Relaxed structures from a DFT study of a free-standing (100) film of 6 cation layers cut from α-PbO2-type (Pbcn) TiO2; indexed on a 4.5 × 5.5 × 4.9 Å cell, bare

They can include metastable forms, forms that only their symmetry keeps from distorting, and reference structures, such as a clean host or a free molecule. Many lattices were held, and may come from another functional. Learned potentials proposed many of the starting structures, and made any amorphous part.

A film (24 O and 12 Ti atoms), relaxed in r2SCAN+rVV10:
36
Lattice="4.885 0 0 0 5.4975 0 0 0 27.4" pbc="T T F"
O 0.373 0.527 7.017
O 2.816 5.005 7.017
Ti 3.855 0.663 8.074
Ti 1.412 4.869 8.074
O 2.072 0.717 9.121
O 4.515 4.817 9.122
O 4.498 2.131 9.23
O 2.055 3.402 9.23
Ti 1.139 1.899 10.312
Ti 3.582 3.635 10.314
O 2.833 2.121 11.349
O 0.39 3.413 11.349
O 0.384 0.675 11.53
O 2.826 4.861 11.53
Ti 3.655 0.957 12.57
Ti 1.212 4.58 12.568
O 2.032 0.671 13.607
O 4.475 4.866 13.607
O 4.475 2.117 13.793
O 2.032 3.42 13.793
Ti 1.212 1.833 14.83
Ti 3.654 3.707 14.832
O 2.827 2.115 15.87
O 0.384 3.426 15.87
O 0.39 0.668 16.051
O 2.833 4.874 16.051
Ti 3.582 0.891 17.088
Ti 1.139 4.652 17.087
O 2.056 0.659 18.17
O 4.498 4.885 18.17
O 4.515 2.074 18.278
O 2.072 3.471 18.278
Ti 1.413 2.127 19.325
Ti 3.855 3.418 19.326
O 2.816 2.263 20.383
O 0.374 3.281 20.383
